Relaxed structures from a DFT study of an adlayer of RuCp on Ru(10-15)

They can include metastable forms and reference structures, such as a clean host or a free molecule. Learned potentials proposed many of the starting structures, and made any amorphous part.

A slab (C5H5Ru81), relaxed in rev-vdW-DF2 with the first 40 atoms held:
91
Lattice="12.5651 0 0 -1.1695 10.7792 0 0 0 27.5" pbc="T T F"
Ru 6.883 0.747 6
Ru 6.591 3.442 6
Ru 6.299 6.136 6
Ru 6.006 8.831 6
Ru 0.308 0.034 6.134
Ru 0.016 2.728 6.134
Ru -0.276 5.423 6.134
Ru -0.569 8.118 6.134
Ru 4.544 1.856 6.803
Ru 4.252 4.551 6.803
Ru 3.96 7.246 6.803
Ru 3.667 9.941 6.803
Ru 10.535 1.143 6.937
Ru 10.242 3.838 6.937
Ru 9.95 6.533 6.937
Ru 9.657 9.227 6.937
Ru 2.498 0.271 7.607
Ru 2.205 2.966 7.607
Ru 1.913 5.661 7.607
Ru 1.621 8.355 7.607
Ru 8.196 2.252 7.741
Ru 7.903 4.947 7.741
Ru 7.611 7.642 7.741
Ru 7.318 10.337 7.741
Ru 0.159 1.381 8.41
Ru -0.134 4.075 8.41
Ru -0.426 6.77 8.41
Ru -0.718 9.465 8.41
Ru 6.149 0.667 8.544
Ru 5.857 3.362 8.544
Ru 5.564 6.057 8.544
Ru 5.272 8.752 8.544
Ru 10.385 2.49 9.214
Ru 10.092 5.185 9.214
Ru 9.8 7.88 9.214
Ru 9.508 10.574 9.214
Ru 3.81 1.777 9.348
Ru 3.518 4.471 9.348
Ru 3.225 7.166 9.348
Ru 2.933 9.861 9.348
Ru 8.349 0.906 10.009
Ru 8.048 3.596 10.005
Ru 7.757 6.295 10.017
Ru 7.463 8.994 10.005
Ru 1.768 0.193 10.112
Ru 1.478 2.884 10.111
Ru 1.181 5.582 10.12
Ru 0.89 8.275 10.119
Ru 5.997 2.009 10.801
Ru 5.711 4.713 10.799
Ru 5.419 7.402 10.798
Ru 5.12 10.104 10.8
Ru 11.963 1.299 10.945
Ru 11.68 3.999 10.947
Ru 11.392 6.689 10.928
Ru 11.097 9.378 10.945
Ru 3.927 0.426 11.641
Ru 3.637 3.121 11.647
Ru 3.335 5.817 11.646
Ru 9.625 2.409 11.737
Ru 9.346 5.055 11.745
Ru 9.043 7.848 11.745
Ru 3.048 8.508 11.653
Ru 8.748 10.491 11.738
Ru 1.575 1.535 12.325
Ru 1.313 4.209 12.325
Ru 0.979 6.923 12.329
Ru 0.723 9.639 12.326
Ru 7.553 0.821 12.473
Ru 7.247 3.5 12.475
Ru 6.962 6.208 12.531
Ru 6.661 8.918 12.474
Ru 11.911 2.658 13.087
Ru 11.556 5.358 13.094
Ru 11.264 8.026 13.094
Ru 11.035 10.738 13.086
Ru 5.314 1.941 13.236
Ru 5.023 4.637 13.232
Ru 4.73 7.33 13.231
Ru 4.436 10.023 13.235
Ru 9.276 6.456 13.913
H 6.871 6.11 15.653
C 7.943 6.275 15.718
H 8.104 8.521 15.718
H 8.768 4.181 15.771
C 8.944 5.253 15.793
C 8.593 7.551 15.765
C 10.217 5.898 15.882
C 9.999 7.32 15.867
H 11.18 5.403 16.001
H 10.768 8.084 15.974

A slab (C5H5Ru81), relaxed in rev-vdW-DF2 with the first 40 atoms held:
91
Lattice="12.5651 0 0 -1.1695 10.7792 0 0 0 27.5" pbc="T T F"
Ru 6.883 0.747 6
Ru 6.591 3.442 6
Ru 6.299 6.136 6
Ru 6.006 8.831 6
Ru 0.308 0.034 6.134
Ru 0.016 2.728 6.134
Ru -0.276 5.423 6.134
Ru -0.569 8.118 6.134
Ru 4.544 1.856 6.803
Ru 4.252 4.551 6.803
Ru 3.96 7.246 6.803
Ru 3.667 9.941 6.803
Ru 10.535 1.143 6.937
Ru 10.242 3.838 6.937
Ru 9.95 6.533 6.937
Ru 9.657 9.227 6.937
Ru 2.498 0.271 7.607
Ru 2.205 2.966 7.607
Ru 1.913 5.661 7.607
Ru 1.621 8.355 7.607
Ru 8.196 2.252 7.741
Ru 7.903 4.947 7.741
Ru 7.611 7.642 7.741
Ru 7.318 10.337 7.741
Ru 0.159 1.381 8.41
Ru -0.134 4.075 8.41
Ru -0.426 6.77 8.41
Ru -0.718 9.465 8.41
Ru 6.149 0.667 8.544
Ru 5.857 3.362 8.544
Ru 5.564 6.057 8.544
Ru 5.272 8.752 8.544
Ru 10.385 2.49 9.214
Ru 10.092 5.185 9.214
Ru 9.8 7.88 9.214
Ru 9.508 10.574 9.214
Ru 3.81 1.777 9.348
Ru 3.518 4.471 9.348
Ru 3.225 7.166 9.348
Ru 2.933 9.861 9.348
Ru 8.341 0.909 10.005
Ru 8.057 3.6 10.009
Ru 7.755 6.29 10.004
Ru 7.464 8.99 10.017
Ru 1.768 0.19 10.119
Ru 1.475 2.888 10.112
Ru 1.185 5.579 10.111
Ru 0.889 8.277 10.12
Ru 5.997 2.02 10.8
Ru 5.705 4.704 10.801
Ru 5.419 7.409 10.799
Ru 5.127 10.097 10.798
Ru 11.975 1.293 10.946
Ru 11.671 3.993 10.945
Ru 11.388 6.693 10.946
Ru 11.099 9.384 10.928
Ru 3.635 3.12 11.641
Ru 3.345 5.816 11.647
Ru 3.043 8.512 11.646
Ru 3.925 0.424 11.653
Ru 9.625 2.406 11.738
Ru 9.332 5.103 11.737
Ru 9.054 7.749 11.744
Ru 8.75 10.541 11.746
Ru 1.601 1.555 12.325
Ru 1.283 4.23 12.325
Ru 1.02 6.904 12.325
Ru 0.686 9.617 12.329
Ru 7.539 0.834 12.474
Ru 7.26 3.516 12.473
Ru 6.955 6.195 12.475
Ru 6.669 8.904 12.531
Ru 11.912 2.652 13.087
Ru 11.618 5.352 13.087
Ru 11.264 8.051 13.093
Ru 10.972 10.72 13.095
Ru 5.313 1.938 13.236
Ru 5.022 4.636 13.236
Ru 4.731 7.332 13.232
Ru 4.437 10.025 13.231
Ru 8.983 9.152 13.914
H 6.554 9.021 15.65
H 8.23 6.895 15.711
C 7.637 9.068 15.716
H 9.211 0.502 15.777
C 8.522 7.941 15.761
C 8.421 10.263 15.796
C 9.857 8.44 15.868
C 9.795 9.876 15.886
H 10.759 7.838 15.974
H 10.643 10.548 16.009

A slab (C5H5Ru81), relaxed in rev-vdW-DF2 with the first 40 atoms held:
91
Lattice="12.5651 0 0 -1.1695 10.7792 0 0 0 27.5" pbc="T T F"
Ru 6.883 0.747 6
Ru 6.591 3.442 6
Ru 6.299 6.136 6
Ru 6.006 8.831 6
Ru 0.308 0.034 6.134
Ru 0.016 2.728 6.134
Ru -0.276 5.423 6.134
Ru -0.569 8.118 6.134
Ru 4.544 1.856 6.803
Ru 4.252 4.551 6.803
Ru 3.96 7.246 6.803
Ru 3.667 9.941 6.803
Ru 10.535 1.143 6.937
Ru 10.242 3.838 6.937
Ru 9.95 6.533 6.937
Ru 9.657 9.227 6.937
Ru 2.498 0.271 7.607
Ru 2.205 2.966 7.607
Ru 1.913 5.661 7.607
Ru 1.621 8.355 7.607
Ru 8.196 2.252 7.741
Ru 7.903 4.947 7.741
Ru 7.611 7.642 7.741
Ru 7.318 10.337 7.741
Ru 0.159 1.381 8.41
Ru -0.134 4.075 8.41
Ru -0.426 6.77 8.41
Ru -0.718 9.465 8.41
Ru 6.149 0.667 8.544
Ru 5.857 3.362 8.544
Ru 5.564 6.057 8.544
Ru 5.272 8.752 8.544
Ru 10.385 2.49 9.214
Ru 10.092 5.185 9.214
Ru 9.8 7.88 9.214
Ru 9.508 10.574 9.214
Ru 3.81 1.777 9.348
Ru 3.518 4.471 9.348
Ru 3.225 7.166 9.348
Ru 2.933 9.861 9.348
Ru 8.349 0.904 10.009
Ru 8.058 3.606 10.006
Ru 7.756 6.292 10.021
Ru 7.474 8.99 10.005
Ru 1.768 0.191 10.116
Ru 1.476 2.884 10.119
Ru 1.174 5.581 10.117
Ru 0.891 8.276 10.12
Ru 6.005 2.018 10.794
Ru 5.701 4.702 10.806
Ru 5.407 7.411 10.807
Ru 5.128 10.097 10.794
Ru 11.964 1.3 10.933
Ru 11.672 3.994 10.931
Ru 11.383 6.687 10.929
Ru 11.087 9.381 10.933
Ru 3.925 0.425 11.648
Ru 3.627 3.112 11.64
Ru 3.373 5.819 11.606
Ru 3.042 8.516 11.64
Ru 9.626 2.405 11.745
Ru 9.038 7.8 11.747
Ru 8.752 10.492 11.746
Ru 9.324 5.101 11.762
Ru 1.576 1.54 12.326
Ru 0.698 9.612 12.327
Ru 1.275 4.173 12.37
Ru 0.971 6.976 12.376
Ru 7.541 0.82 12.476
Ru 7.287 3.505 12.467
Ru 6.948 6.207 12.487
Ru 6.698 8.92 12.467
Ru 11.889 2.649 13.08
Ru 11.543 5.343 13.089
Ru 11.3 8.046 13.078
Ru 11.014 10.74 13.08
Ru 5.319 1.946 13.222
Ru 4.992 4.635 13.247
Ru 4.699 7.32 13.248
Ru 4.445 10.018 13.222
Ru 2.626 5.734 14.023
H 2.011 3.441 15.798
C 2.245 4.502 15.847
H 0.217 5.473 15.793
C 1.299 5.577 15.834
C 2.022 6.811 15.886
H 1.59 7.809 15.872
H 4.49 4.516 16.04
C 3.556 5.071 15.95
C 3.418 6.5 15.973
H 4.23 7.218 16.082

A slab (C5H5Ru81), relaxed in rev-vdW-DF2 with the first 40 atoms held:
91
Lattice="12.5651 0 0 -1.1695 10.7792 0 0 0 27.5" pbc="T T F"
Ru 6.883 0.747 6
Ru 6.591 3.442 6
Ru 6.299 6.136 6
Ru 6.006 8.831 6
Ru 0.308 0.034 6.134
Ru 0.016 2.728 6.134
Ru -0.276 5.423 6.134
Ru -0.569 8.118 6.134
Ru 4.544 1.856 6.803
Ru 4.252 4.551 6.803
Ru 3.96 7.246 6.803
Ru 3.667 9.941 6.803
Ru 10.535 1.143 6.937
Ru 10.242 3.838 6.937
Ru 9.95 6.533 6.937
Ru 9.657 9.227 6.937
Ru 2.498 0.271 7.607
Ru 2.205 2.966 7.607
Ru 1.913 5.661 7.607
Ru 1.621 8.355 7.607
Ru 8.196 2.252 7.741
Ru 7.903 4.947 7.741
Ru 7.611 7.642 7.741
Ru 7.318 10.337 7.741
Ru 0.159 1.381 8.41
Ru -0.134 4.075 8.41
Ru -0.426 6.77 8.41
Ru -0.718 9.465 8.41
Ru 6.149 0.667 8.544
Ru 5.857 3.362 8.544
Ru 5.564 6.057 8.544
Ru 5.272 8.752 8.544
Ru 10.385 2.49 9.214
Ru 10.092 5.185 9.214
Ru 9.8 7.88 9.214
Ru 9.508 10.574 9.214
Ru 3.81 1.777 9.348
Ru 3.518 4.471 9.348
Ru 3.225 7.166 9.348
Ru 2.933 9.861 9.348
Ru 8.341 0.902 10.021
Ru 8.058 3.6 10.005
Ru 7.764 6.294 10.009
Ru 7.473 8.995 10.006
Ru 1.758 0.191 10.117
Ru 1.475 2.888 10.12
Ru 1.184 5.581 10.116
Ru 0.891 8.275 10.12
Ru 5.992 2.022 10.807
Ru 5.712 4.708 10.794
Ru 5.42 7.408 10.794
Ru 5.116 10.092 10.806
Ru 11.966 1.298 10.929
Ru 11.672 3.992 10.932
Ru 11.379 6.691 10.934
Ru 11.088 9.384 10.932
Ru 3.958 0.43 11.606
Ru 3.627 3.127 11.639
Ru 3.34 5.816 11.648
Ru 3.042 8.502 11.64
Ru 9.622 2.41 11.747
Ru 9.336 5.102 11.746
Ru 9.041 7.795 11.745
Ru 8.74 10.49 11.762
Ru 1.283 4.224 12.326
Ru 0.991 6.931 12.327
Ru 1.555 1.588 12.373
Ru 0.691 9.564 12.374
Ru 7.533 0.817 12.487
Ru 7.283 3.531 12.467
Ru 6.957 6.21 12.476
Ru 6.701 8.895 12.467
Ru 11.884 2.657 13.078
Ru 11.599 5.351 13.08
Ru 11.305 8.04 13.081
Ru 10.959 10.734 13.089
Ru 5.288 1.93 13.248
Ru 5.03 4.63 13.222
Ru 4.735 7.337 13.222
Ru 4.404 10.024 13.247
Ru 3.21 0.369 14.024
H 0.793 0.285 15.799
C 1.879 0.325 15.838
H 2.299 2.537 15.823
C 2.672 1.517 15.859
H 1.296 8.931 15.854
C 1.591 9.977 15.878
C 4.049 1.126 15.954
C 2.933 10.47 15.965
H 4.902 1.798 16.051
H 3.834 9.864 16.063

A slab (C10H10Ru82), relaxed in rev-vdW-DF2 with the first 40 atoms held:
102
Lattice="12.5651 0 0 -1.1695 10.7792 0 0 0 27.5" pbc="T T F"
Ru 6.883 0.747 6
Ru 6.591 3.442 6
Ru 6.299 6.136 6
Ru 6.006 8.831 6
Ru 0.308 0.034 6.134
Ru 0.016 2.728 6.134
Ru -0.276 5.423 6.134
Ru -0.569 8.118 6.134
Ru 4.544 1.856 6.803
Ru 4.252 4.551 6.803
Ru 3.96 7.246 6.803
Ru 3.667 9.941 6.803
Ru 10.535 1.143 6.937
Ru 10.242 3.838 6.937
Ru 9.95 6.533 6.937
Ru 9.657 9.227 6.937
Ru 2.498 0.271 7.607
Ru 2.205 2.966 7.607
Ru 1.913 5.661 7.607
Ru 1.621 8.355 7.607
Ru 8.196 2.252 7.741
Ru 7.903 4.947 7.741
Ru 7.611 7.642 7.741
Ru 7.318 10.337 7.741
Ru 0.159 1.381 8.41
Ru -0.134 4.075 8.41
Ru -0.426 6.77 8.41
Ru -0.718 9.465 8.41
Ru 6.149 0.667 8.544
Ru 5.857 3.362 8.544
Ru 5.564 6.057 8.544
Ru 5.272 8.752 8.544
Ru 10.385 2.49 9.214
Ru 10.092 5.185 9.214
Ru 9.8 7.88 9.214
Ru 9.508 10.574 9.214
Ru 3.81 1.777 9.348
Ru 3.518 4.471 9.348
Ru 3.225 7.166 9.348
Ru 2.933 9.861 9.348
Ru 8.342 0.906 10.017
Ru 8.045 3.601 10.006
Ru 7.757 6.295 10.016
Ru 7.46 8.991 10.006
Ru 1.769 0.189 10.122
Ru 1.474 2.881 10.117
Ru 1.183 5.58 10.122
Ru 0.888 8.27 10.117
Ru 6 2.009 10.804
Ru 5.709 4.716 10.802
Ru 5.413 7.399 10.801
Ru 5.125 10.107 10.803
Ru 11.976 1.296 10.933
Ru 11.391 6.686 10.935
Ru 11.685 3.995 10.956
Ru 11.101 9.383 10.957
Ru 3.923 0.431 11.64
Ru 3.337 5.821 11.639
Ru 9.634 2.451 11.733
Ru 3.633 3.118 11.655
Ru 9.049 7.844 11.729
Ru 3.047 8.507 11.655
Ru 9.332 5.064 11.754
Ru 8.748 10.456 11.756
Ru 1.562 1.526 12.331
Ru 1.335 4.226 12.329
Ru 0.976 6.915 12.333
Ru 0.748 9.615 12.33
Ru 7.549 0.817 12.537
Ru 7.238 3.524 12.479
Ru 6.957 6.203 12.534
Ru 6.651 8.912 12.477
Ru 11.878 2.642 13.094
Ru 11.559 5.348 13.097
Ru 11.288 8.029 13.104
Ru 10.975 10.741 13.094
Ru 5.305 1.943 13.236
Ru 5.012 4.638 13.235
Ru 4.719 7.334 13.235
Ru 4.429 10.029 13.235
Ru 9.868 1.063 13.937
Ru 9.258 6.431 13.926
H 8.512 9.036 15.033
H 9.708 3.715 15.195
C 8.787 8.053 15.404
H 7.544 2.116 15.502
C 9.717 2.676 15.508
C 8.582 1.825 15.64
H 6.817 6.994 15.581
C 10.128 7.595 15.633
H 11.034 8.211 15.622
C 7.901 6.966 15.661
C 10.89 1.894 15.77
H 11.915 2.267 15.814
C 9.048 0.511 15.975
C 8.682 5.83 16.042
C 10.059 6.212 16.025
C 10.473 0.553 16.065
H 7.243 10.427 16.154
H 8.283 4.859 16.318
H 10.906 5.59 16.308
H 9.956 10.511 16.349

A slab (C10H10Ru82), relaxed in rev-vdW-DF2 with the first 40 atoms held:
102
Lattice="12.5651 0 0 -1.1695 10.7792 0 0 0 27.5" pbc="T T F"
Ru 6.883 0.747 6
Ru 6.591 3.442 6
Ru 6.299 6.136 6
Ru 6.006 8.831 6
Ru 0.308 0.034 6.134
Ru 0.016 2.728 6.134
Ru -0.276 5.423 6.134
Ru -0.569 8.118 6.134
Ru 4.544 1.856 6.803
Ru 4.252 4.551 6.803
Ru 3.96 7.246 6.803
Ru 3.667 9.941 6.803
Ru 10.535 1.143 6.937
Ru 10.242 3.838 6.937
Ru 9.95 6.533 6.937
Ru 9.657 9.227 6.937
Ru 2.498 0.271 7.607
Ru 2.205 2.966 7.607
Ru 1.913 5.661 7.607
Ru 1.621 8.355 7.607
Ru 8.196 2.252 7.741
Ru 7.903 4.947 7.741
Ru 7.611 7.642 7.741
Ru 7.318 10.337 7.741
Ru 0.159 1.381 8.41
Ru -0.134 4.075 8.41
Ru -0.426 6.77 8.41
Ru -0.718 9.465 8.41
Ru 6.149 0.667 8.544
Ru 5.857 3.362 8.544
Ru 5.564 6.057 8.544
Ru 5.272 8.752 8.544
Ru 10.385 2.49 9.214
Ru 10.092 5.185 9.214
Ru 9.8 7.88 9.214
Ru 9.508 10.574 9.214
Ru 3.81 1.777 9.348
Ru 3.518 4.471 9.348
Ru 3.225 7.166 9.348
Ru 2.933 9.861 9.348
Ru 8.341 0.907 10.017
Ru 8.045 3.601 10.006
Ru 7.756 6.295 10.017
Ru 7.46 8.991 10.006
Ru 1.769 0.189 10.123
Ru 1.474 2.881 10.117
Ru 1.183 5.58 10.122
Ru 0.888 8.27 10.117
Ru 6 2.009 10.804
Ru 5.71 4.717 10.802
Ru 5.414 7.399 10.801
Ru 5.125 10.107 10.803
Ru 11.976 1.296 10.933
Ru 11.392 6.687 10.935
Ru 11.685 3.996 10.955
Ru 11.101 9.384 10.957
Ru 3.923 0.432 11.639
Ru 3.337 5.821 11.639
Ru 9.635 2.452 11.733
Ru 3.634 3.118 11.655
Ru 9.05 7.845 11.727
Ru 3.047 8.508 11.655
Ru 9.332 5.065 11.754
Ru 8.748 10.457 11.756
Ru 1.563 1.527 12.33
Ru 1.336 4.227 12.328
Ru 0.977 6.915 12.332
Ru 0.748 9.615 12.33
Ru 7.55 0.817 12.537
Ru 7.239 3.524 12.479
Ru 6.956 6.203 12.538
Ru 6.651 8.912 12.477
Ru 11.878 2.642 13.094
Ru 11.562 5.346 13.097
Ru 11.292 8.03 13.106
Ru 10.976 10.745 13.093
Ru 5.306 1.943 13.237
Ru 5.013 4.639 13.236
Ru 4.721 7.334 13.236
Ru 4.43 10.029 13.235
Ru 9.868 1.066 13.937
Ru 9.258 6.429 13.922
H 8.541 9.059 14.989
H 9.675 3.718 15.193
C 8.826 8.084 15.373
H 7.534 2.092 15.508
C 9.699 2.679 15.507
H 11.08 8.258 15.538
C 8.576 1.813 15.643
H 6.865 7.026 15.629
C 10.176 7.634 15.571
C 7.95 7.003 15.683
C 10.883 1.912 15.767
H 11.904 2.296 15.809
C 9.059 0.506 15.978
C 10.121 6.259 15.998
C 10.484 0.567 16.064
C 8.745 5.878 16.068
H 7.267 10.414 16.159
H 10.977 5.647 16.272
H 9.977 10.533 16.347
H 8.357 4.913 16.38

A slab (C10H10Ru82), relaxed in rev-vdW-DF2 with the first 40 atoms held:
102
Lattice="12.5651 0 0 -1.1695 10.7792 0 0 0 27.5" pbc="T T F"
Ru 6.883 0.747 6
Ru 6.591 3.442 6
Ru 6.299 6.136 6
Ru 6.006 8.831 6
Ru 0.308 0.034 6.134
Ru 0.016 2.728 6.134
Ru -0.276 5.423 6.134
Ru -0.569 8.118 6.134
Ru 4.544 1.856 6.803
Ru 4.252 4.551 6.803
Ru 3.96 7.246 6.803
Ru 3.667 9.941 6.803
Ru 10.535 1.143 6.937
Ru 10.242 3.838 6.937
Ru 9.95 6.533 6.937
Ru 9.657 9.227 6.937
Ru 2.498 0.271 7.607
Ru 2.205 2.966 7.607
Ru 1.913 5.661 7.607
Ru 1.621 8.355 7.607
Ru 8.196 2.252 7.741
Ru 7.903 4.947 7.741
Ru 7.611 7.642 7.741
Ru 7.318 10.337 7.741
Ru 0.159 1.381 8.41
Ru -0.134 4.075 8.41
Ru -0.426 6.77 8.41
Ru -0.718 9.465 8.41
Ru 6.149 0.667 8.544
Ru 5.857 3.362 8.544
Ru 5.564 6.057 8.544
Ru 5.272 8.752 8.544
Ru 10.385 2.49 9.214
Ru 10.092 5.185 9.214
Ru 9.8 7.88 9.214
Ru 9.508 10.574 9.214
Ru 3.81 1.777 9.348
Ru 3.518 4.471 9.348
Ru 3.225 7.166 9.348
Ru 2.933 9.861 9.348
Ru 8.343 0.906 10.017
Ru 8.045 3.6 10.005
Ru 7.757 6.295 10.016
Ru 7.46 8.992 10.005
Ru 1.768 0.19 10.122
Ru 1.475 2.881 10.117
Ru 1.182 5.581 10.121
Ru 0.888 8.271 10.118
Ru 6.001 2.007 10.805
Ru 5.708 4.715 10.801
Ru 5.413 7.398 10.8
Ru 5.126 10.107 10.804
Ru 11.975 1.297 10.933
Ru 11.39 6.688 10.936
Ru 11.685 3.998 10.952
Ru 11.1 9.384 10.955
Ru 3.922 0.431 11.64
Ru 3.336 5.821 11.639
Ru 9.633 2.448 11.736
Ru 3.634 3.118 11.655
Ru 9.048 7.843 11.731
Ru 3.047 8.507 11.655
Ru 9.333 5.063 11.752
Ru 8.749 10.458 11.76
Ru 1.562 1.529 12.332
Ru 1.337 4.227 12.327
Ru 0.974 6.918 12.334
Ru 0.749 9.616 12.329
Ru 7.555 0.815 12.537
Ru 7.238 3.521 12.48
Ru 6.958 6.201 12.53
Ru 6.65 8.909 12.476
Ru 11.873 2.652 13.088
Ru 11.56 5.35 13.097
Ru 11.281 8.034 13.103
Ru 10.977 10.741 13.094
Ru 5.307 1.941 13.237
Ru 5.012 4.636 13.234
Ru 4.72 7.333 13.235
Ru 4.429 10.028 13.235
Ru 9.891 1.074 13.946
Ru 9.26 6.429 13.924
H 8.153 8.894 15.08
H 7.795 2.627 15.378
H 10.3 3.663 15.372
C 8.577 7.953 15.42
C 8.716 2.087 15.587
C 10.035 2.632 15.588
H 6.777 6.626 15.601
C 9.971 7.687 15.637
H 10.782 8.421 15.616
C 7.855 6.747 15.67
C 8.815 0.688 15.895
C 10.948 1.572 15.898
H 7.977 0 15.977
H 12.027 1.671 16.009
C 8.791 5.731 16.036
C 10.1 6.305 16.013
C 10.192 0.378 16.106
H 8.539 4.711 16.308
H 11.03 5.81 16.283
H 9.427 10.198 16.41

A slab (C10H10Ru82), relaxed in rev-vdW-DF2 with the first 40 atoms held:
102
Lattice="12.5651 0 0 -1.1695 10.7792 0 0 0 27.5" pbc="T T F"
Ru 6.883 0.747 6
Ru 6.591 3.442 6
Ru 6.299 6.136 6
Ru 6.006 8.831 6
Ru 0.308 0.034 6.134
Ru 0.016 2.728 6.134
Ru -0.276 5.423 6.134
Ru -0.569 8.118 6.134
Ru 4.544 1.856 6.803
Ru 4.252 4.551 6.803
Ru 3.96 7.246 6.803
Ru 3.667 9.941 6.803
Ru 10.535 1.143 6.937
Ru 10.242 3.838 6.937
Ru 9.95 6.533 6.937
Ru 9.657 9.227 6.937
Ru 2.498 0.271 7.607
Ru 2.205 2.966 7.607
Ru 1.913 5.661 7.607
Ru 1.621 8.355 7.607
Ru 8.196 2.252 7.741
Ru 7.903 4.947 7.741
Ru 7.611 7.642 7.741
Ru 7.318 10.337 7.741
Ru 0.159 1.381 8.41
Ru -0.134 4.075 8.41
Ru -0.426 6.77 8.41
Ru -0.718 9.465 8.41
Ru 6.149 0.667 8.544
Ru 5.857 3.362 8.544
Ru 5.564 6.057 8.544
Ru 5.272 8.752 8.544
Ru 10.385 2.49 9.214
Ru 10.092 5.185 9.214
Ru 9.8 7.88 9.214
Ru 9.508 10.574 9.214
Ru 3.81 1.777 9.348
Ru 3.518 4.471 9.348
Ru 3.225 7.166 9.348
Ru 2.933 9.861 9.348
Ru 8.342 0.905 10.016
Ru 8.045 3.602 10.005
Ru 7.758 6.295 10.017
Ru 7.46 8.989 10.005
Ru 1.767 0.192 10.121
Ru 1.473 2.881 10.118
Ru 1.183 5.58 10.123
Ru 0.89 8.271 10.117
Ru 5.997 2.009 10.8
Ru 5.71 4.717 10.803
Ru 5.416 7.396 10.805
Ru 5.123 10.104 10.801
Ru 11.975 1.299 10.936
Ru 11.39 6.687 10.934
Ru 11.685 3.995 10.955
Ru 11.1 9.388 10.952
Ru 3.921 0.431 11.639
Ru 3.338 5.821 11.64
Ru 9.633 2.453 11.731
Ru 3.632 3.117 11.655
Ru 9.048 7.837 11.736
Ru 3.049 8.507 11.655
Ru 9.334 5.068 11.76
Ru 8.749 10.452 11.752
Ru 1.559 1.528 12.334
Ru 1.333 4.226 12.33
Ru 0.977 6.919 12.332
Ru 0.752 9.617 12.327
Ru 7.542 0.812 12.529
Ru 7.235 3.519 12.476
Ru 6.97 6.204 12.536
Ru 6.654 8.91 12.48
Ru 11.864 2.644 13.102
Ru 11.561 5.352 13.095
Ru 11.287 8.042 13.088
Ru 10.975 10.74 13.097
Ru 5.305 1.943 13.235
Ru 5.014 4.638 13.235
Ru 4.723 7.33 13.237
Ru 4.426 10.025 13.234
Ru 9.845 1.037 13.923
Ru 9.306 6.463 13.947
H 8.684 3.475 15.085
H 7.263 8.11 15.344
C 9.132 2.544 15.422
H 9.812 9.033 15.396
H 7.364 1.175 15.608
C 10.532 2.311 15.635
H 11.326 3.064 15.609
C 8.154 7.529 15.57
C 9.497 8.011 15.595
C 8.44 1.321 15.673
H 7.312 5.478 15.944
C 8.182 6.126 15.877
C 10.354 6.909 15.917
C 9.4 0.328 16.038
C 10.695 0.932 16.01
H 11.434 6.957 16.045
C 9.539 5.753 16.113
H 11.637 0.459 16.277
H 8.005 10.083 16.313
H 9.893 4.776 16.423

A slab (C15H15Ru83), relaxed in rev-vdW-DF2 with the first 40 atoms held:
113
Lattice="12.5651 0 0 -1.1695 10.7792 0 0 0 27.5" pbc="T T F"
Ru 6.883 0.747 6
Ru 6.591 3.442 6
Ru 6.299 6.136 6
Ru 6.006 8.831 6
Ru 0.308 0.034 6.134
Ru 0.016 2.728 6.134
Ru -0.276 5.423 6.134
Ru -0.569 8.118 6.134
Ru 4.544 1.856 6.803
Ru 4.252 4.551 6.803
Ru 3.96 7.246 6.803
Ru 3.667 9.941 6.803
Ru 10.535 1.143 6.937
Ru 10.242 3.838 6.937
Ru 9.95 6.533 6.937
Ru 9.657 9.227 6.937
Ru 2.498 0.271 7.607
Ru 2.205 2.966 7.607
Ru 1.913 5.661 7.607
Ru 1.621 8.355 7.607
Ru 8.196 2.252 7.741
Ru 7.903 4.947 7.741
Ru 7.611 7.642 7.741
Ru 7.318 10.337 7.741
Ru 0.159 1.381 8.41
Ru -0.134 4.075 8.41
Ru -0.426 6.77 8.41
Ru -0.718 9.465 8.41
Ru 6.149 0.667 8.544
Ru 5.857 3.362 8.544
Ru 5.564 6.057 8.544
Ru 5.272 8.752 8.544
Ru 10.385 2.49 9.214
Ru 10.092 5.185 9.214
Ru 9.8 7.88 9.214
Ru 9.508 10.574 9.214
Ru 3.81 1.777 9.348
Ru 3.518 4.471 9.348
Ru 3.225 7.166 9.348
Ru 2.933 9.861 9.348
Ru 8.345 0.907 10.015
Ru 8.04 3.596 10.017
Ru 7.76 6.294 10.014
Ru 7.463 8.989 10.006
Ru 1.765 0.193 10.128
Ru 1.47 2.888 10.124
Ru 1.176 5.589 10.124
Ru 0.893 8.276 10.123
Ru 5.994 2 10.813
Ru 5.696 4.72 10.811
Ru 5.417 7.396 10.797
Ru 5.125 10.107 10.8
Ru 11.974 1.306 10.932
Ru 11.389 6.691 10.934
Ru 11.684 3.993 10.951
Ru 11.099 9.384 10.953
Ru 3.918 0.414 11.631
Ru 3.665 3.121 11.615
Ru 3.331 5.823 11.631
Ru 9.343 5.067 11.735
Ru 3.052 8.507 11.656
Ru 8.761 10.459 11.741
Ru 9.609 2.437 11.767
Ru 9.031 7.832 11.757
Ru 0.971 6.919 12.338
Ru 0.752 9.63 12.335
Ru 1.562 1.482 12.381
Ru 1.308 4.278 12.378
Ru 7.585 0.808 12.52
Ru 7.222 3.501 12.49
Ru 6.986 6.23 12.519
Ru 6.649 8.894 12.483
Ru 11.822 2.643 13.102
Ru 11.577 5.359 13.097
Ru 11.266 8.034 13.098
Ru 10.997 10.738 13.091
Ru 4.726 7.319 13.227
Ru 4.427 10.027 13.228
Ru 5.275 1.938 13.254
Ru 4.985 4.617 13.253
Ru 9.27 6.492 13.944
Ru 9.896 1.067 13.966
Ru 2.917 3.046 14.043
H 8.975 3.797 15.047
H 9.241 9.273 15.3
C 9.051 4.815 15.418
H 6.698 10.197 15.428
H 6.915 5.496 15.503
C 7.971 5.721 15.633
C 8.937 10.278 15.577
C 7.601 10.772 15.62
H 0.46 2.842 15.724
H 11.278 5.081 15.703
C 10.274 5.513 15.696
H 2.21 0.764 15.793
C 1.541 2.918 15.817
C 10.989 0.584 15.889
C 8.826 1.39 15.939
C 2.461 1.82 15.858
C 2.291 4.136 15.891
H 1.887 5.145 15.858
H 12.072 0.513 15.986
H 7.965 2.046 16.045
C 3.781 2.358 16.001
C 3.676 3.789 16.019
C 8.514 6.983 16.029
H 4.698 1.779 16.104
C 10.196 1.751 16.124
H 4.499 4.491 16.145
C 9.938 6.86 16.069
H 7.933 7.866 16.277
H 10.563 2.727 16.43
H 10.645 7.629 16.37
